Relaxed surfaces of Au2ZnSnS4 (I-4)

Miller indices refer to the conventional cell with roughly a = 5.8 Å, c = 10.8 Å. A slab's termination, or an adsorbate's site, needn't be the most stable one. Unless it was free, the lattice is the bulk crystal's, which may come from another functional.

A (101) slab (6 Au, 12 S, 3 Sn and 3 Zn atoms), relaxed in r2SCAN+rVV10 with the first 10 atoms held:
24
Lattice="5.6987 0 0 -2.8493 6.1749 0 0 0 28.7499" pbc="T T F"
Au 2.849 2.43 11.498
S 4.23 0.472 12.196
Zn 0 4.86 12.762
S 1.327 3.049 13.377
Sn 0 1.115 14.026
S -1.381 5.422 14.551
Au 2.849 3.545 15.29
S 4.371 1.693 15.982
Au 0 5.975 16.554
S 1.381 4.017 17.251
S 4.1 2.983 7.278
S 1.129 5.611 8.067
Zn 3.029 1.48 8.528
Sn -0.064 3.68 8.919
Au 2.709 5.437 9.744
S 1.176 1.748 9.765
S -1.327 4.311 10.962
Zn -0.073 2.308 17.812
S 1.223 0.426 18.416
Sn 2.75 4.666 19.156
S 4.146 2.674 19.63
Au 2.995 0.355 19.957
Au 0.106 3.798 20.743
S 1.751 5.331 21.31

A (100) slab (8 Au, 16 S, 4 Sn and 4 Zn atoms), relaxed in r2SCAN+rVV10 with the first 12 atoms held:
32
Lattice="5.6987 0 0 0 10.9565 0 0 0 25.7652" pbc="T T F"
Zn 2.849 0 11.458
Sn 0 2.739 11.458
Au 2.849 5.478 11.458
Au 0 8.217 11.458
S 1.469 1.324 12.785
S 4.177 9.633 12.839
S 4.371 4.155 12.927
S 1.381 6.802 12.98
Au 0 0 14.307
Au 2.849 2.739 14.307
Zn 0 5.478 14.307
Sn 2.849 8.217 14.307
S 4.076 9.9 6.926
S 1.618 6.759 7.164
Sn 2.952 8.366 8.306
Au 0.03 9.983 8.504
Zn 0.304 6.295 8.832
Au 2.83 2.875 9.771
S 1.048 4.301 9.904
S 4.188 6.909 9.929
S 4.383 1.226 10.083
S 1.655 9.541 10.087
S 1.195 4.063 15.678
S 4.165 6.704 15.682
S 4.36 1.43 15.836
S 1.801 9.779 15.861
Au 0.019 8.353 15.995
Zn 2.545 0.816 16.933
Au 2.82 4.505 17.261
Sn 5.596 2.887 17.46
S 1.232 1.281 18.601
S 4.472 4.421 18.839

A (101) slab (12 Au, 24 S, 6 Sn and 6 Zn atoms), relaxed in r2SCAN+rVV10 with the first 22 atoms held:
48
Lattice="6.8006 0 0 -2.0253 10.3487 0 0 0 29.4472" pbc="T T F"
S 2.094 0.496 11.624
S 4.481 5.67 11.624
Au 1.013 2.671 12.196
Au 3.4 7.845 12.196
S 5.457 2.237 12.893
S 1.044 7.412 12.893
Zn 4.413 4.24 13.46
Zn 0 9.414 13.46
S 2.212 3.794 14.074
S 4.6 8.968 14.074
Sn 5.426 0.634 14.724
Sn 1.013 5.809 14.724
S 3.114 0.084 15.248
S 5.502 5.258 15.248
Au 2.025 2.203 15.988
Au 4.413 7.378 15.988
S -0.294 1.597 16.68
S 2.094 6.772 16.68
Au 5.426 3.773 17.251
Au 1.013 8.947 17.251
S 3.069 3.339 17.949
S -1.344 8.514 17.949
S 3.313 6.263 7.796
S 0.93 0.983 8.164
Au 3.062 1.773 8.481
S -0.221 7.68 8.53
S 4.902 3.117 8.575
Zn 2.023 7.73 8.806
Zn 0.056 2.533 9.637
Sn 3.443 4.78 9.629
Sn -1.059 9.555 9.847
S 3.286 9.241 10.014
S 1.128 4.423 10.381
Au 0.065 6.964 10.78
Au 4.83 0.845 11.16
Zn 6.554 0.199 18.607
Zn 2.21 5.366 18.611
S -0.09 5.023 18.987
S 2.27 10.201 19.035
Sn 3.139 1.851 19.926
Sn -1.356 6.946 19.86
S 0.757 1.381 20.34
S 3.185 6.327 20.434
Au 1.784 8.334 20.406
Au 5.63 3.718 20.575
Au -0.733 9.695 21.267
S 4.151 2.59 21.917
S -0.136 7.555 21.858

A (211) slab (20 Au, 40 S, 10 Sn and 10 Zn atoms), relaxed in r2SCAN+rVV10 with the first 30 atoms held:
80
Lattice="10.5451 0 0 0.4673 13.5932 0 0 0 26.6913" pbc="T T F"
S 4.635 5.663 11.265
S 4.868 12.46 11.265
Au 5.273 1.195 11.484
Au 5.506 7.991 11.484
S 0.626 0.047 11.718
S 0.859 6.843 11.718
Au 1.54 2.336 12.105
Au 1.773 9.133 12.105
S 7.615 1.19 12.344
S 7.848 7.987 12.344
Sn 8.352 3.478 12.725
Sn 8.586 10.274 12.725
S 3.829 2.444 13.091
S 4.063 9.241 13.091
Zn 4.619 4.619 13.346
Zn 4.853 11.416 13.346
S 10.56 3.433 13.747
S 10.794 10.23 13.747
Au 0.887 5.761 13.966
Au 1.12 12.558 13.966
S 6.785 4.613 14.2
S 7.019 11.41 14.2
Au 7.465 0.106 14.587
Au 7.699 6.902 14.587
S 3.229 5.756 14.827
S 3.463 12.553 14.827
Sn 3.733 1.247 15.207
Sn 3.966 8.044 15.207
S 9.755 0.214 15.573
S 9.989 7.011 15.573
S 6.312 5.373 6.941
S 6.563 12.389 7.014
Sn 6.449 1.198 7.087
Au 0.281 0.547 8.145
S 2.523 0.11 8.166
S 2.557 6.946 8.202
Sn 6.661 7.209 8.363
S 9.089 7.636 8.532
S 8.653 0.992 8.628
Zn 3.134 2.1 9.191
Au 5.648 4.881 9.179
Zn 3.379 8.799 9.155
S 5.6 9.228 9.178
Au 5.887 12.208 9.176
S 5.34 2.366 9.25
Au 8.736 3.095 9.516
Au 9.021 9.735 9.469
S 1.484 3.491 9.83
S 1.752 10.254 9.804
Sn 2.394 5.7 10.188
Sn 2.636 12.437 10.244
S 8.45 11.596 10.704
Zn 9.029 0.1 10.782
S 8.252 4.926 10.804
Zn 9.338 7.015 10.77
Zn 10.517 2.423 15.893
Zn 0.316 9.186 15.878
S 5.926 1.209 16.23
S 6.151 7.971 16.258
Au 6.229 3.934 16.393
Au 6.357 10.89 16.386
S 2.256 2.664 16.539
S 2.542 9.498 16.559
S 9.382 10.591 17.002
S 9.105 3.484 17.33
Sn 9.881 5.69 17.693
Zn 6.316 6.236 17.785
Sn 10.104 12.774 17.849
Zn 6.651 13.135 17.912
Au 1.725 1.015 18.046
Au 1.967 7.799 17.994
Au 8.783 8.836 18.328
Au 3.259 5.039 18.511
S 5.421 4.299 18.553
S 5.641 11.204 18.561
Au 3.484 11.946 18.612
S 7.967 0.313 19.041
S 8.173 6.764 19.102
S 1.257 5.969 19.198
S 1.488 12.839 19.357

A (103) slab (16 Au, 32 S, 8 Sn and 8 Zn atoms), relaxed in r2SCAN+rVV10 with the first 24 atoms held:
64
Lattice="10.5451 0 0 3.0796 10.9734 0 0 0 26.5795" pbc="T T F"
S 2.22 3.917 11.09
S 3.76 9.404 11.09
Zn 4.386 4.688 11.459
Zn 5.926 10.175 11.459
S 5.776 2.864 11.858
S 7.316 8.35 11.858
Au 8.119 3.64 12.228
Au 9.658 9.127 12.228
S 9.562 1.654 12.675
S 11.102 7.141 12.675
Au 1.306 2.593 12.997
Au 2.846 8.08 12.997
S 2.831 0.64 13.29
S 4.371 6.126 13.29
Sn 5.039 1.545 13.765
Sn 6.579 7.032 13.765
S 8.146 5.214 14.165
S 9.686 10.7 14.165
Zn 8.772 0.498 14.534
Zn 10.311 5.984 14.534
S 11.702 4.16 14.932
S 13.242 9.647 14.932
Au 3.499 4.937 15.303
Au 5.039 10.424 15.303
S 3.429 2.644 6.689
Sn 5.178 4.503 7.193
Sn 4.296 0.269 7.692
S 8.259 8.746 7.871
Au 1.562 2.34 7.976
S 6.833 2.74 7.962
S 10.045 1.622 8.699
S 11.409 7.046 8.73
Au 6.735 7.407 8.936
Zn 8.612 3.325 9.217
Au 3.116 6.841 9.183
Zn 10.03 8.789 9.317
S 5.144 5.804 9.505
Au 5.491 1.668 9.635
S 3.293 0.732 9.873
S 8.804 5.188 10.409
S 10.491 10.681 10.408
Sn 9.762 0.264 10.716
Sn 11.166 5.664 10.748
S 5.067 3.036 15.626
S 6.404 8.354 15.836
S 8.688 2.027 16.305
Au 7.314 4.737 16.337
S 10.175 7.595 16.288
Sn 10.886 2.77 16.79
Sn 12.473 8.439 16.891
Zn 5.452 6.626 17.023
Au 8.52 9.245 16.961
S 2.182 1.174 17.102
S 3.224 6.444 17.305
Zn 4.667 1.944 17.593
Au 10.395 5.832 17.768
Au 3.674 10.885 18.21
S 6.476 5.126 18.479
S 8.127 10.93 18.567
Au 10.402 10.539 18.654
S 11.037 3.956 18.947
Au 2.849 4.084 18.883
S 12.484 9.621 19.035
S 5.094 3.664 19.19

A (103) slab (16 Au, 32 S, 8 Sn and 8 Zn atoms), relaxed in r2SCAN+rVV10 with the first 24 atoms held:
64
Lattice="10.5451 0 0 3.0796 10.9734 0 0 0 26.5795" pbc="T T F"
S 2.22 3.917 11.09
S 3.76 9.404 11.09
Zn 4.386 4.688 11.459
Zn 5.926 10.175 11.459
S 5.776 2.864 11.858
S 7.316 8.35 11.858
Au 8.119 3.64 12.228
Au 9.658 9.127 12.228
S 9.562 1.654 12.675
S 11.102 7.141 12.675
Au 1.306 2.593 12.997
Au 2.846 8.08 12.997
S 2.831 0.64 13.29
S 4.371 6.126 13.29
Sn 5.039 1.545 13.765
Sn 6.579 7.032 13.765
S 8.146 5.214 14.165
S 9.686 10.7 14.165
Zn 8.772 0.498 14.534
Zn 10.311 5.984 14.534
S 11.702 4.16 14.932
S 13.242 9.647 14.932
Au 3.499 4.937 15.303
Au 5.039 10.424 15.303
S 3.408 2.76 6.73
Sn 5.198 4.546 7.212
Sn 4.266 0.284 7.644
S 8.266 8.753 7.868
Au 1.564 2.414 8.036
S 6.828 2.749 7.968
S 10.052 1.64 8.718
S 11.413 7.049 8.726
Au 6.752 7.414 8.944
Zn 8.599 3.327 9.231
Au 3.116 6.844 9.19
Zn 10.033 8.798 9.297
S 5.15 5.824 9.525
Au 5.475 1.664 9.615
S 3.292 0.717 9.857
S 8.805 5.195 10.416
S 10.49 10.679 10.411
Sn 9.759 0.263 10.714
Sn 11.169 5.669 10.741
S 5.065 3.033 15.63
S 6.401 8.352 15.84
S 8.685 2.025 16.309
Au 7.313 4.734 16.336
S 10.176 7.592 16.288
Sn 10.884 2.771 16.79
Sn 12.474 8.44 16.891
Zn 5.451 6.618 17.021
Au 8.521 9.237 16.956
S 2.175 1.17 17.105
S 3.221 6.443 17.308
Zn 4.67 1.942 17.594
Au 10.392 5.833 17.772
Au 3.665 10.883 18.215
S 6.474 5.119 18.48
S 8.114 10.922 18.561
Au 10.389 10.526 18.654
S 11.033 3.955 18.948
Au 2.845 4.08 18.883
S 12.476 9.616 19.038
S 5.091 3.66 19.191
